Relaxed crystal structures

SrOs4Sb12 (Im-3), relaxed in r2SCAN:
{"group": "Im-3", "cell": {"a": 9.383}, "sites": [["Sr", "2a", 0, 0, 0], ["Os", "8c", 0.25, 0.25, 0.25], ["Sb", "24g", 0, 0.1574, 0.342]]}

CaFe4Sb12 (Im-3), relaxed in r2SCAN:
{"group": "Im-3", "cell": {"a": 9.2}, "sites": [["Ca", "2a", 0, 0, 0], ["Fe", "8c", 0.25, 0.25, 0.25], ["Sb", "24g", 0, 0.1599, 0.3364]]}

Ca4Ru7Sb6 (Im-3m), relaxed in r2SCAN:
{"group": "Im-3m", "cell": {"a": 8.712}, "sites": [["Ca", "8c", 0.25, 0.25, 0.25], ["Ru", "2a", 0, 0, 0], ["Ru", "12d", 0.25, 0, 0.5], ["Sb", "12e", 0.316, 0, 0]]}

Ca4MgRh6Sb6 (Im-3m), relaxed in r2SCAN:
{"group": "Im-3m", "cell": {"a": 8.909}, "sites": [["Ca", "8c", 0.25, 0.25, 0.25], ["Mg", "2a", 0, 0, 0], ["Rh", "12d", 0.25, 0, 0.5], ["Sb", "12e", 0.3318, 0, 0]]}

CaMg4Rh6Sb6 (Im-3m), relaxed in r2SCAN:
{"group": "Im-3m", "cell": {"a": 8.797}, "sites": [["Mg", "8c", 0.25, 0.25, 0.25], ["Ca", "2a", 0, 0, 0], ["Rh", "12d", 0.25, 0, 0.5], ["Sb", "12e", 0.3314, 0, 0]]}

Yb4MgRh6Sb6 (Im-3m), relaxed in r2SCAN:
{"group": "Im-3m", "cell": {"a": 8.86}, "sites": [["Yb", "8c", 0.25, 0.25, 0.25], ["Mg", "2a", 0, 0, 0], ["Rh", "12d", 0.25, 0, 0.5], ["Sb", "12e", 0.3291, 0, 0]]}

Sr4MgRh6Sb6 (Im-3m), relaxed in r2SCAN:
{"group": "Im-3m", "cell": {"a": 9.126}, "sites": [["Sr", "8c", 0.25, 0.25, 0.25], ["Mg", "2a", 0, 0, 0], ["Rh", "12d", 0.25, 0, 0.5], ["Sb", "12e", 0.338, 0, 0]]}

CaOs4Sb12 (Im-3), relaxed in r2SCAN:
{"group": "Im-3", "cell": {"a": 9.37}, "sites": [["Ca", "2a", 0, 0, 0], ["Os", "8c", 0.25, 0.25, 0.25], ["Sb", "24g", 0, 0.1564, 0.3403]]}

YbOs4Sb12 (Im-3), relaxed in r2SCAN:
{"group": "Im-3", "cell": {"a": 9.361}, "sites": [["Yb", "2a", 0, 0, 0], ["Os", "8c", 0.25, 0.25, 0.25], ["Sb", "24g", 0, 0.156, 0.3396]]}
